Relaxed structures from a DFT study of one N2 molecule in organosilicate glass (SiCOH) with one methyl group to three Si (modelled as Si30C10O55H30)

They can include metastable forms, forms that only their symmetry keeps from distorting, and reference structures, such as a clean host or a free molecule. Many lattices were held, and may come from another functional. Learned potentials proposed many of the starting structures, and made any amorphous part.

A cell of the film with one added N2 (10 C, 30 H, 2 N, 55 O and 30 Si atoms), relaxed in r2SCAN+rVV10:
127
Lattice="12.0068 0.1741 -0.2064 0.1736 11.9403 -0.0098 -0.2065 -0.0116 12.2432" pbc="T T T"
C 11.202 0.333 0.041
H 2.718 0.528 0.02
O 8.87 1.967 -0.02
O 8.751 8.657 0.149
H 2.757 9.366 0.066
O 8.719 11.288 0.22
H 11.843 1.188 0.274
O 6.725 3.495 0.28
Si 8.323 3.423 0.433
O 6.48 10 0.365
Si 3.08 4.966 0.518
H 11.807 11.379 0.494
Si 9.489 0.607 0.62
Si 8.035 9.949 0.806
Si 5.031 9.528 0.913
O 3.49 6.266 1.377
O 2.461 3.866 1.534
O 5.298 8.115 1.678
O 8.727 3.72 1.956
O 4.548 10.596 2.053
O 9.435 0.744 2.248
H 1.645 0.903 2.254
O 4.39 2.247 2.263
Si 4.528 6.915 2.418
O 8.225 9.85 2.413
O 6.842 1.226 2.692
Si 2.957 2.908 2.74
O 5.636 5.832 2.89
H 11.503 9.034 3.01
C 1.691 1.621 3.08
H 0.695 2.053 3.208
Si 5.413 1.612 3.346
Si 8.32 1.019 3.379
H 11.313 4.126 3.378
Si 8.89 3.848 3.561
H 10.5 5.667 3.641
H 0.477 10.3 3.553
Si 4.804 10.723 3.645
O 3.715 7.466 3.7
C 11.726 9.798 3.762
C 10.51 4.613 3.942
Si 7.824 10.177 3.942
H 10.819 10.383 3.934
O 4.675 0.341 4.023
H 1.942 1.071 3.994
O 3.297 3.772 4.101
O 6.215 10.055 4.086
O 8.735 2.343 4.195
O 7.667 4.707 4.157
Si 6.401 5.66 4.311
O 8.37 11.66 4.332
O 3.61 10.009 4.455
O 5.615 2.651 4.57
O 6.941 7.081 4.816
H 11.11 2.119 4.904
Si 3.38 8.467 4.92
H 10.76 4.574 5.004
O 8.491 9.152 4.993
H 11.839 0.513 5.058
Si 4.515 3.682 5.183
O 1.844 8.3 5.334
O 5.308 5.081 5.373
Si 0.339 8.869 5.522
C 11.253 1.276 5.579
H 10.271 0.852 5.805
O 11.458 7.751 5.76
Si 7.829 7.937 5.846
O 4.338 8.142 6.167
O 9.023 7.088 6.519
O 3.993 3.191 6.623
N 2.176 5.526 6.6
O 0.337 9.992 6.71
Si 10.588 7.056 6.923
O 1.579 2.215 6.958
O 6.841 8.474 6.994
O 3.667 0.596 7.102
O 11.021 5.502 7.137
Si 0.112 1.598 7.313
Si 3.121 2.1 7.42
Si 5.275 8.635 7.398
N 2.164 6.178 7.501
O 5.066 10.234 7.652
O 11.313 2.944 7.916
O 2.515 10.489 8.13
Si 0.904 10.623 8.085
Si 3.937 11.273 8.112
O 0.31 0.25 8.244
O 10.819 7.883 8.295
Si 11.163 4.475 8.395
H 4.914 6.561 8.591
H 8.22 9.313 8.678
C 4.837 7.618 8.858
O 3.247 2.349 9.018
H 5.285 4.321 9.047
H 3.798 7.809 9.146
O 9.842 4.654 9.332
O 0.314 9.768 9.328
H 6.888 3.695 9.448
O 0.45 4.752 9.489
Si 11.625 8.549 9.539
O 4.267 11.87 9.589
H 5.483 7.797 9.722
C 8.006 9.516 9.727
C 6.05 4.29 9.829
H 6.926 9.443 9.875
H 8.286 10.553 9.941
H 6.415 5.307 10.003
Si 3.64 1.357 10.272
O 0.72 7.302 10.271
O 8.811 6.833 10.492
Si 9.617 5.451 10.737
O 10.555 8.833 10.71
Si 0.52 5.763 10.767
Si 8.974 8.423 10.835
H 1.399 0.566 10.88
O 4.885 2.011 11.069
H 3.59 10.184 11.133
H 11.012 0.172 11.199
O 11.098 5.797 11.333
H 3.663 8.423 11.31
C 2.208 1.101 11.388
Si 5.383 3.535 11.367
H 1.812 2.059 11.742
O 8.799 4.532 11.746
O 1.727 5.369 11.72
O 4.128 4.392 11.943
C 3.547 9.364 11.854

A cell of the film with one added N2 (10 C, 30 H, 2 N, 55 O and 30 Si atoms), relaxed in r2SCAN+rVV10:
127
Lattice="12.0068 0.1741 -0.2064 0.1736 11.9403 -0.0098 -0.2065 -0.0116 12.2432" pbc="T T T"
O 8.949 2.007 0.029
C 11.226 0.306 0.113
H 2.752 0.561 0.07
H 2.76 9.456 0.135
O 8.789 8.708 0.194
O 6.76 3.475 0.298
O 8.708 11.339 0.272
H 11.886 1.144 0.355
O 6.492 10.014 0.4
Si 8.356 3.444 0.48
Si 3.113 4.973 0.55
H 11.804 11.339 0.566
Si 9.516 0.629 0.678
Si 8.045 9.986 0.849
Si 5.045 9.554 0.967
O 3.524 6.273 1.408
O 2.484 3.878 1.564
O 5.306 8.143 1.736
O 8.721 3.741 2.013
O 4.582 10.628 2.109
O 9.448 0.77 2.305
H 1.648 0.931 2.312
O 4.402 2.255 2.32
Si 4.542 6.93 2.463
O 8.227 9.882 2.457
O 6.849 1.236 2.759
Si 2.971 2.931 2.782
O 5.658 5.855 2.937
H 11.563 9.009 3.037
C 1.701 1.653 3.135
H 0.706 2.089 3.265
Si 8.333 1.038 3.437
Si 5.42 1.624 3.411
H 11.324 4.14 3.426
Si 8.899 3.868 3.617
H 0.517 10.285 3.591
H 10.516 5.683 3.697
O 3.714 7.467 3.743
Si 4.823 10.739 3.705
C 11.765 9.778 3.789
H 10.849 10.356 3.943
H 1.953 1.106 4.049
C 10.523 4.627 3.993
Si 7.841 10.198 3.994
O 4.682 0.355 4.092
O 3.313 3.81 4.133
O 7.682 4.73 4.22
O 6.234 10.076 4.152
O 8.74 2.364 4.252
Si 6.416 5.686 4.362
O 8.394 11.677 4.388
O 3.627 10.009 4.5
O 5.617 2.668 4.631
H 11.103 2.126 4.948
O 6.954 7.107 4.864
Si 3.4 8.467 4.971
O 8.516 9.167 5.035
H 11.841 0.523 5.102
H 10.775 4.582 5.054
Si 4.521 3.713 5.226
O 5.318 5.108 5.419
O 1.869 8.305 5.41
C 11.251 1.284 5.623
Si 0.357 8.867 5.565
H 10.272 0.853 5.849
O 11.475 7.75 5.805
Si 7.848 7.959 5.892
O 4.37 8.142 6.208
N 2.039 5.533 6.631
O 9.036 7.103 6.566
O 3.972 3.238 6.661
O 0.329 10.003 6.742
O 1.571 2.236 7
Si 10.601 7.065 6.971
O 6.865 8.501 7.042
O 3.673 0.636 7.122
O 11.023 5.51 7.192
Si 0.108 1.609 7.357
Si 5.297 8.668 7.435
Si 3.115 2.131 7.455
N 2.334 6.052 7.57
O 5.08 10.273 7.645
O 11.306 2.948 7.967
O 2.527 10.51 8.121
Si 0.915 10.634 8.109
Si 3.945 11.302 8.117
O 0.315 0.258 8.282
O 10.835 7.9 8.339
Si 11.168 4.48 8.448
H 4.953 6.63 8.701
H 8.261 9.322 8.716
C 4.862 7.696 8.926
O 3.247 2.368 9.053
H 5.308 4.342 9.079
H 3.82 7.884 9.204
O 9.855 4.67 9.395
O 0.353 9.773 9.36
H 6.912 3.713 9.472
O 0.465 4.746 9.532
Si 11.659 8.558 9.575
O 4.267 11.883 9.601
H 5.502 7.919 9.784
C 8.07 9.554 9.764
C 6.074 4.303 9.86
H 6.99 9.52 9.928
H 6.438 5.319 10.043
H 8.386 10.586 9.951
Si 3.651 1.368 10.298
O 0.755 7.301 10.285
O 8.846 6.866 10.551
Si 9.645 5.479 10.796
Si 0.552 5.768 10.799
O 10.607 8.846 10.761
H 1.426 0.554 10.935
Si 9.019 8.457 10.884
O 4.908 2.011 11.085
H 3.619 10.193 11.172
H 11.214 12.089 11.261
C 2.229 1.111 11.427
Si 5.411 3.532 11.392
O 11.134 5.817 11.377
H 3.623 8.437 11.404
O 1.768 5.379 11.744
H 1.819 2.07 11.764
O 8.824 4.576 11.818
C 3.548 9.398 11.919
O 4.163 4.388 11.983

A cell of the film with one added N2 (10 C, 30 H, 2 N, 55 O and 30 Si atoms), relaxed in r2SCAN+rVV10:
127
Lattice="12.0068 0.1741 -0.2064 0.1736 11.9403 -0.0098 -0.2065 -0.0116 12.2432" pbc="T T T"
O 8.948 2.012 0.023
C 11.226 0.311 0.109
H 2.744 0.511 0.06
H 2.765 9.413 0.126
O 8.784 8.711 0.184
O 6.756 3.474 0.307
O 8.707 11.344 0.263
H 11.884 1.151 0.351
O 6.491 10.02 0.4
Si 8.354 3.448 0.478
Si 3.105 4.97 0.561
H 11.804 11.347 0.566
Si 9.514 0.633 0.672
Si 8.046 9.99 0.842
Si 5.045 9.549 0.961
O 3.522 6.277 1.406
O 2.475 3.885 1.585
O 5.314 8.138 1.729
O 8.731 3.745 2.008
O 4.57 10.619 2.103
O 9.446 0.77 2.299
H 1.674 0.918 2.316
O 4.403 2.269 2.328
O 8.236 9.886 2.449
Si 4.543 6.932 2.46
O 6.85 1.249 2.758
Si 2.969 2.932 2.796
O 5.651 5.853 2.939
H 11.542 9.011 3.043
C 1.704 1.643 3.135
H 0.704 2.071 3.246
Si 8.334 1.041 3.433
Si 5.421 1.63 3.413
H 11.324 4.165 3.43
Si 8.9 3.869 3.613
H 0.513 10.28 3.584
H 10.498 5.698 3.7
O 3.716 7.477 3.737
Si 4.822 10.738 3.697
C 11.758 9.781 3.791
C 10.516 4.642 3.995
Si 7.843 10.199 3.985
H 10.849 10.368 3.951
O 4.684 0.354 4.081
H 1.946 1.103 4.057
O 6.236 10.074 4.136
O 8.749 2.364 4.247
O 3.306 3.803 4.153
O 7.672 4.719 4.211
Si 6.413 5.682 4.362
O 8.39 11.679 4.384
O 3.63 10.015 4.503
O 5.614 2.663 4.644
O 6.961 7.1 4.861
H 11.12 2.142 4.951
Si 3.401 8.472 4.968
O 8.518 9.167 5.026
H 11.848 0.535 5.101
H 10.764 4.599 5.057
Si 4.52 3.711 5.239
O 5.317 5.107 5.423
O 1.869 8.309 5.403
C 11.261 1.296 5.623
Si 0.357 8.869 5.564
H 10.278 0.87 5.843
O 11.48 7.749 5.806
Si 7.852 7.96 5.886
O 4.37 8.142 6.205
N 2.051 5.529 6.625
O 9.041 7.109 6.566
O 3.979 3.243 6.68
O 0.331 10.004 6.742
O 1.579 2.237 7.013
Si 10.605 7.066 6.971
O 6.867 8.506 7.032
O 3.684 0.64 7.13
O 11.025 5.51 7.193
Si 0.113 1.612 7.362
Si 5.3 8.667 7.43
Si 3.122 2.132 7.469
N 2.312 6.061 7.566
O 5.082 10.271 7.646
O 11.311 2.95 7.974
O 2.53 10.514 8.118
Si 0.918 10.635 8.109
Si 3.95 11.301 8.12
O 0.314 0.257 8.284
O 10.844 7.897 8.341
Si 11.168 4.482 8.451
H 4.971 6.622 8.684
H 8.283 9.344 8.706
C 4.869 7.686 8.916
O 3.251 2.363 9.068
H 5.283 4.34 9.096
H 3.824 7.861 9.19
O 9.853 4.67 9.394
O 0.36 9.771 9.361
H 6.891 3.71 9.472
O 0.463 4.752 9.537
Si 11.663 8.559 9.578
O 4.271 11.875 9.607
H 5.503 7.91 9.778
C 8.07 9.56 9.754
C 6.057 4.299 9.87
H 6.989 9.507 9.899
H 8.368 10.594 9.96
H 6.423 5.314 10.053
Si 3.654 1.357 10.309
O 0.756 7.303 10.299
O 8.845 6.871 10.54
Si 9.639 5.483 10.792
Si 0.547 5.769 10.808
O 10.605 8.852 10.758
H 1.416 0.573 10.929
Si 9.017 8.461 10.875
O 4.91 2 11.098
H 3.607 10.187 11.172
H 11.043 0.153 11.267
C 2.232 1.096 11.437
Si 5.404 3.525 11.404
O 11.126 5.819 11.38
H 3.648 8.429 11.385
H 1.845 2.052 11.806
O 8.811 4.583 11.811
O 1.758 5.371 11.756
C 3.553 9.383 11.91
O 4.151 4.372 11.997

A cell of the film (10 C, 30 H, 55 O and 30 Si atoms), relaxed in r2SCAN+rVV10:
125
Lattice="12.0068 0.1741 -0.2064 0.1736 11.9403 -0.0098 -0.2065 -0.0116 12.2432" pbc="T T T"
O 8.929 1.993 -0.009
C 11.225 0.32 0.109
H 2.813 0.52 0.056
H 2.769 9.459 0.065
O 6.757 3.486 0.242
O 8.79 8.697 0.174
O 8.716 11.325 0.245
H 11.871 1.173 0.336
Si 8.351 3.439 0.43
O 6.497 10.008 0.374
Si 3.105 4.981 0.501
H 11.815 11.371 0.584
Si 9.505 0.626 0.655
Si 8.048 9.977 0.829
Si 5.043 9.559 0.929
O 3.527 6.296 1.33
O 2.472 3.913 1.542
O 5.297 8.159 1.72
O 8.713 3.739 1.964
O 4.567 10.644 2.054
O 9.416 0.774 2.279
H 1.64 0.963 2.295
O 4.381 2.291 2.311
Si 4.519 6.939 2.418
O 8.221 9.88 2.439
O 6.816 1.257 2.746
Si 2.95 2.969 2.766
O 5.623 5.86 2.906
H 11.6 9.028 2.982
C 1.678 1.691 3.112
H 0.68 2.124 3.226
Si 8.303 1.049 3.412
Si 5.385 1.637 3.4
H 11.298 4.171 3.376
Si 8.878 3.875 3.568
H 10.475 5.705 3.647
H 0.534 10.312 3.559
O 3.659 7.46 3.683
C 11.781 9.797 3.74
Si 4.791 10.743 3.655
C 10.494 4.65 3.944
H 10.857 10.365 3.878
H 1.921 1.152 4.034
Si 7.814 10.207 3.969
O 4.638 0.357 4.051
O 3.286 3.846 4.122
O 6.205 10.088 4.108
O 8.724 2.377 4.217
O 7.649 4.727 4.16
Si 6.394 5.693 4.324
O 3.589 10.001 4.432
O 8.362 11.688 4.363
O 5.569 2.662 4.638
O 6.949 7.111 4.819
H 11.087 2.135 4.902
Si 3.368 8.462 4.915
H 10.747 4.608 5.005
O 8.48 9.185 5.025
H 11.811 0.527 5.063
Si 4.492 3.735 5.218
O 5.311 5.119 5.397
O 1.85 8.29 5.394
Si 0.345 8.879 5.525
C 11.227 1.294 5.58
O 11.435 7.779 5.748
H 10.244 0.873 5.807
Si 7.824 7.96 5.866
O 4.366 8.144 6.129
O 9.018 7.108 6.536
O 3.928 3.286 6.657
O 0.316 10.017 6.7
Si 10.587 7.08 6.922
O 1.555 2.226 6.953
O 6.833 8.475 7.024
O 3.682 0.662 7.085
O 11.028 5.527 7.125
Si 0.087 1.618 7.313
Si 3.093 2.145 7.43
Si 5.259 8.662 7.381
O 5.053 10.269 7.59
O 11.3 2.969 7.917
O 2.509 10.544 8.076
Si 0.895 10.652 8.068
Si 3.937 11.316 8.069
O 0.28 0.27 8.246
O 10.83 7.905 8.295
Si 11.173 4.505 8.386
H 4.82 6.615 8.591
H 8.242 9.329 8.699
C 4.755 7.677 8.843
O 3.204 2.357 9.034
H 5.285 4.356 9.03
H 3.71 7.894 9.093
O 9.86 4.694 9.334
O 0.339 9.784 9.318
H 6.9 3.754 9.418
O 0.472 4.784 9.46
Si 11.644 8.57 9.533
O 4.272 11.882 9.556
H 5.37 7.856 9.729
C 8.018 9.528 9.748
C 6.053 4.329 9.81
H 6.94 9.424 9.89
H 6.4 5.35 9.995
H 8.269 10.573 9.962
Si 3.65 1.359 10.265
O 0.747 7.322 10.251
O 8.838 6.861 10.524
Si 9.647 5.478 10.747
Si 0.55 5.781 10.747
O 10.584 8.857 10.713
Si 9.003 8.452 10.858
H 1.447 0.523 10.953
O 4.918 2.017 11.022
H 3.65 10.172 11.107
Si 5.405 3.54 11.339
O 11.136 5.816 11.328
H 11.22 12.08 11.26
C 2.261 1.079 11.429
H 3.64 8.419 11.367
O 1.765 5.378 11.688
H 1.857 2.031 11.789
O 8.837 4.555 11.76
O 4.148 4.372 11.943
C 3.563 9.389 11.865

A cell of the film with one added N2 (10 C, 30 H, 2 N, 55 O and 30 Si atoms), relaxed in r2SCAN+rVV10:
127
Lattice="11.9281 0.253 0.5191 0.2599 12.0237 -0.0703 0.5195 -0.0606 11.5323" pbc="T T T"
Si 4.697 11.116 0.395
O 6.219 11.671 0.384
Si 11.966 2.404 0.513
C 0.625 9.754 0.47
O 1.017 1.052 0.639
H 11.852 10.759 0.611
H 12.114 9.017 0.823
O 3.465 0.203 1.083
O 8.57 7.351 1.134
Si 9.038 5.803 1.225
O 5.138 7.218 1.202
O 4.342 2.997 1.332
H 6.904 4.64 1.308
O 4.607 9.775 1.278
O 12.013 3.741 1.412
Si 8.19 8.835 1.612
Si 11.96 5.346 1.653
Si 2.074 0.626 1.782
C 7.759 4.733 1.985
O 10.449 5.762 2.046
Si 5.242 8.546 2.113
H 8.149 3.725 2.165
H 10.018 0.532 2.326
O 1.008 5.508 2.332
Si 0.988 9.984 2.26
O 6.799 8.82 2.451
O 9.35 9.473 2.513
O 1.722 11.424 2.555
O 2.403 1.876 2.753
Si 3.68 2.892 2.81
O 1.962 8.804 2.774
H 7.395 5.138 2.935
H 8.384 0.444 2.97
C 9.435 0.243 3.203
H 6.091 11.501 3.198
O 3.169 4.341 3.273
O 4.441 8.307 3.482
Si 9.979 10.514 3.592
Si 1.889 5.262 3.68
O 11.573 10.202 3.69
H 4.404 11.306 3.711
O 4.791 2.346 3.826
H 9.729 0.891 4.037
Si 2.883 8.227 3.978
C 5.414 11.548 4.059
O 2.471 6.677 4.205
H 7.59 1.692 4.685
H 0.477 3.516 4.676
H 5.722 10.769 4.766
Si 5.216 1.193 4.91
N 9.482 4 4.889
C 0.924 4.455 5.019
O 9.328 10.204 5.039
H 5.41 6.446 5.08
H 4.447 4.985 5.328
H 2.788 10.269 5.32
H 6.209 4.888 5.355
C 6.896 1.634 5.528
N 9.175 4.859 5.526
C 2.752 9.194 5.53
H 0.396 0.51 5.63
C 5.352 5.509 5.642
H 1.582 4.222 5.865
H 12.052 5.357 5.91
H 6.907 2.609 6.023
O 4.097 1.234 6.121
H 11.657 8.625 6.135
H 1.84 8.987 6.095
H 7.289 0.898 6.236
H 3.603 8.955 6.174
H 10.277 7.628 6.616
Si 9.687 9.99 6.602
C 0.459 0.584 6.722
C 10.815 8.558 6.832
H 0.891 1.554 6.974
H 1.407 11.83 7.001
O 10.28 11.358 7.233
O 8.251 9.718 7.312
Si 5.386 5.798 7.442
Si 3.955 1.316 7.713
O 9.789 1.944 7.721
O 6.836 6.428 7.865
O 4.205 6.82 7.924
H 11.207 8.488 7.851
Si 10.729 0.614 7.979
O 5.852 10.437 8.048
O 2.833 2.421 8.103
O 5.2 4.396 8.276
O 3.733 11.915 8.263
O 5.378 1.764 8.371
O 7.576 3.278 8.353
Si 7.306 9.951 8.569
O 3.522 9.285 8.665
Si 9.114 2.99 8.751
O 9.954 4.373 8.753
Si 6.056 3.151 8.869
Si 4.451 10.596 8.852
O 1.988 4.684 9.106
Si 3.522 7.719 9.083
Si 7.444 7.003 9.248
O 9.04 6.783 9.29
O 1.982 7.276 9.317
Si 2.316 3.143 9.444
O 7.1 8.57 9.383
O 11.618 6.276 9.542
O 10.775 0.415 9.616
O 7.928 11.027 9.612
Si 10.129 5.665 9.714
Si 1.158 5.942 9.703
O 0.968 2.426 9.99
O 9.12 2.352 10.242
O 4.749 10.751 10.422
O 6.004 3.182 10.493
O 6.708 6.267 10.496
O 4.362 7.551 10.461
O 3.392 2.99 10.647
Si 9.999 1.137 10.848
O 9.894 5.22 11.247
Si 8.113 11.102 11.222
O 1.016 5.797 11.308
Si 5.317 6.548 11.296
Si 4.712 3.558 11.397
H 2.057 9.753 11.398
O 4.542 5.156 11.502
O 9.293 12.137 11.559
O 8.504 9.65 11.797
O 11.007 1.709 11.972

A cell of the film with one added N2 (10 C, 30 H, 2 N, 55 O and 30 Si atoms), relaxed in r2SCAN+rVV10:
127
Lattice="11.9281 0.253 0.5191 0.2599 12.0237 -0.0703 0.5195 -0.0606 11.5323" pbc="T T T"
O 7.891 9.708 0.28
O 6.199 11.719 0.342
Si 4.69 11.128 0.395
Si 11.959 2.4 0.521
C 0.628 9.747 0.545
O 0.994 1.044 0.667
H 11.885 10.764 0.66
H 12.087 9.021 0.917
O 3.448 0.196 1.101
O 5.13 7.219 1.204
O 8.633 7.398 1.17
O 4.335 3.008 1.344
Si 9.096 5.85 1.264
O 4.643 9.787 1.283
O 12.006 3.74 1.415
H 6.912 4.778 1.523
Si 12.011 5.349 1.64
Si 8.175 8.865 1.631
Si 2.062 0.629 1.805
H 8.212 3.753 2.145
C 7.851 4.785 2.085
O 10.523 5.816 2.058
Si 5.241 8.543 2.123
H 10.089 0.618 2.284
O 1.109 5.494 2.281
Si 0.961 10.009 2.333
O 6.798 8.784 2.49
O 9.309 9.589 2.502
O 1.716 11.441 2.604
O 2.398 1.886 2.763
Si 3.693 2.877 2.829
H 8.438 0.606 2.884
O 1.903 8.822 2.884
C 9.473 0.366 3.147
H 7.634 5.133 3.1
H 6.118 11.45 3.232
O 3.202 4.315 3.349
O 4.415 8.31 3.476
Si 9.94 10.639 3.572
Si 1.907 5.247 3.68
O 11.52 10.275 3.726
H 4.43 11.252 3.742
O 4.814 2.29 3.811
H 9.775 1.009 3.983
Si 2.879 8.214 4.027
C 5.438 11.502 4.09
O 2.478 6.658 4.229
H 0.476 3.481 4.599
H 7.616 1.627 4.719
H 5.749 10.734 4.807
Si 5.231 1.157 4.918
C 0.838 4.455 4.947
O 9.235 10.407 5.01
H 5.438 6.436 5.085
H 4.498 4.957 5.315
H 6.262 4.892 5.362
H 2.807 10.225 5.413
C 6.905 1.606 5.549
H 0.362 0.452 5.604
C 5.391 5.494 5.642
C 2.808 9.145 5.603
H 11.899 5.331 5.706
H 1.399 4.291 5.875
H 10.247 7.776 5.92
H 6.917 2.596 6.012
O 4.102 1.217 6.12
H 11.69 8.777 6.109
H 1.936 8.906 6.217
H 3.7 8.916 6.191
H 7.277 0.888 6.288
C 10.713 8.546 6.546
Si 9.632 10.034 6.536
C 0.439 0.556 6.693
H 0.88 1.531 6.912
H 1.383 11.806 6.986
O 8.219 9.719 7.274
O 10.265 11.326 7.28
Si 5.405 5.778 7.443
H 10.863 8.122 7.541
Si 3.952 1.292 7.712
O 9.772 1.932 7.725
O 6.86 6.388 7.878
O 4.237 6.817 7.914
Si 10.719 0.607 7.979
O 2.826 2.39 8.105
O 5.84 10.425 8.063
O 5.191 4.378 8.276
O 3.72 11.894 8.256
O 5.369 1.743 8.38
O 7.563 3.265 8.354
Si 7.301 9.94 8.555
O 3.514 9.269 8.671
Si 9.096 2.972 8.762
O 9.941 4.351 8.794
Si 6.044 3.133 8.874
Si 4.436 10.582 8.861
O 1.994 4.652 9.075
Si 3.536 7.703 9.073
O 9.054 6.772 9.305
Si 7.458 6.987 9.254
O 2 7.242 9.286
Si 2.317 3.119 9.444
O 7.112 8.554 9.362
N 11.903 9.696 9.414
O 11.628 6.245 9.532
O 10.79 0.445 9.618
O 7.936 11.011 9.597
Si 10.135 5.651 9.739
Si 1.175 5.913 9.677
O 0.97 2.411 9.999
N 11.102 9.263 10.053
O 9.082 2.326 10.25
O 4.716 10.748 10.434
O 5.995 3.169 10.497
O 6.72 6.266 10.51
O 4.37 7.542 10.455
O 3.388 2.983 10.654
Si 9.991 1.133 10.851
Si 8.092 11.104 11.209
O 9.915 5.243 11.284
O 1.055 5.775 11.281
Si 5.322 6.544 11.298
Si 4.708 3.553 11.403
O 4.544 5.153 11.499
H 2.07 9.702 11.484
O 9.307 12.1 11.55
O 10.993 1.722 11.971

A cell of the film with one added N2 (10 C, 30 H, 2 N, 55 O and 30 Si atoms), relaxed in r2SCAN+rVV10:
127
Lattice="11.9281 0.253 0.5191 0.2599 12.0237 -0.0703 0.5195 -0.0606 11.5323" pbc="T T T"
H 0.293 8.577 0.068
O 6.185 11.715 0.212
C 0.719 9.566 0.269
Si 4.697 11.087 0.335
O 1.03 0.982 0.541
O 3.458 0.147 1.06
Si 0.199 5.018 1.056
O 5.033 7.191 1.193
O 9.026 7.64 1.236
O 12.001 3.67 1.334
O 4.726 9.777 1.265
N 7.093 2.584 1.396
O 4.09 3.022 1.356
Si 9.236 6.041 1.403
Si 8.214 8.98 1.579
Si 2.026 0.504 1.717
H 6.963 5.297 2.03
N 7.144 1.696 2.063
O 10.7 5.822 2.083
Si 5.278 8.506 2.093
Si 1.003 9.777 2.073
O 1.311 5.337 2.159
O 6.858 8.652 2.41
O 9.118 10.023 2.389
O 1.656 11.251 2.399
H 10.491 0.677 2.538
C 7.947 5.347 2.505
O 2.011 8.642 2.626
O 2.288 1.707 2.767
Si 3.56 2.727 2.864
H 8.215 4.349 2.86
H 7.863 6.004 3.379
O 11.549 9.905 3.437
H 6.3 11.314 3.373
C 9.995 0.408 3.474
H 9.02 0.896 3.473
O 4.48 8.315 3.473
O 3.088 4.08 3.591
Si 10.086 10.613 3.551
O 4.748 2.083 3.721
Si 1.899 5.187 3.671
H 4.588 11.077 3.771
Si 2.906 8.149 3.892
O 2.576 6.582 4.138
C 5.559 11.375 4.178
H 10.582 0.809 4.307
H 7.595 1.683 4.754
Si 5.23 1.067 4.913
C 0.606 4.666 4.867
H 5.841 10.649 4.949
O 9.435 10.186 4.967
H 12.117 3.943 5.111
H 5.403 6.393 5.084
H 2.616 10.218 5.165
H 4.526 4.873 5.294
H 6.294 4.886 5.343
H 11.712 5.641 5.423
C 2.656 9.15 5.409
H 0.337 0.498 5.558
C 6.854 1.661 5.558
C 5.394 5.443 5.629
H 1.026 4.579 5.876
H 6.788 2.672 5.969
H 1.751 8.891 5.964
O 4.085 1.13 6.103
H 3.507 8.998 6.079
H 7.241 1.008 6.348
H 11.635 8.633 6.288
C 0.412 0.583 6.648
Si 9.651 10.034 6.56
H 10.23 7.675 6.767
H 0.864 1.549 6.881
C 10.758 8.618 6.944
H 1.353 11.823 6.928
O 8.157 9.768 7.152
O 10.182 11.432 7.177
Si 5.4 5.719 7.432
Si 3.907 1.251 7.69
O 9.786 2.007 7.763
Si 10.693 0.645 7.942
O 6.867 6.305 7.867
O 4.247 6.778 7.902
O 2.785 2.368 8.034
H 11.1 8.616 7.984
O 5.783 10.47 7.993
O 5.156 4.332 8.275
O 3.643 11.876 8.268
O 5.312 1.698 8.383
O 7.511 3.202 8.44
Si 7.246 9.95 8.446
O 3.487 9.234 8.578
Si 9.053 2.963 8.842
Si 4.388 10.556 8.818
Si 5.977 3.082 8.909
O 1.857 4.614 8.924
O 9.835 4.371 8.956
Si 3.492 7.675 9.015
Si 7.391 6.989 9.235
O 1.949 7.209 9.172
O 7.018 8.553 9.222
Si 2.224 3.103 9.347
O 8.982 6.811 9.396
O 7.927 10.987 9.492
O 10.785 0.378 9.567
Si 1.13 5.889 9.612
O 11.53 6.274 9.623
O 0.893 2.36 9.905
Si 10.043 5.687 9.87
O 9.07 2.235 10.288
O 4.259 7.543 10.439
O 4.677 10.654 10.398
O 5.864 3.115 10.531
O 6.618 6.306 10.488
O 3.261 3.023 10.59
Si 10.002 1.031 10.83
Si 8.069 11.053 11.104
O 1.151 5.701 11.216
H 2.174 9.585 11.236
Si 5.218 6.546 11.276
Si 4.563 3.548 11.399
O 9.822 5.324 11.434
O 4.455 5.151 11.469
O 9.327 11.971 11.495
O 8.312 9.571 11.689
H 12.474 10.513 11.931
O 11.004 1.602 11.957
Si 12.473 2.267 11.976
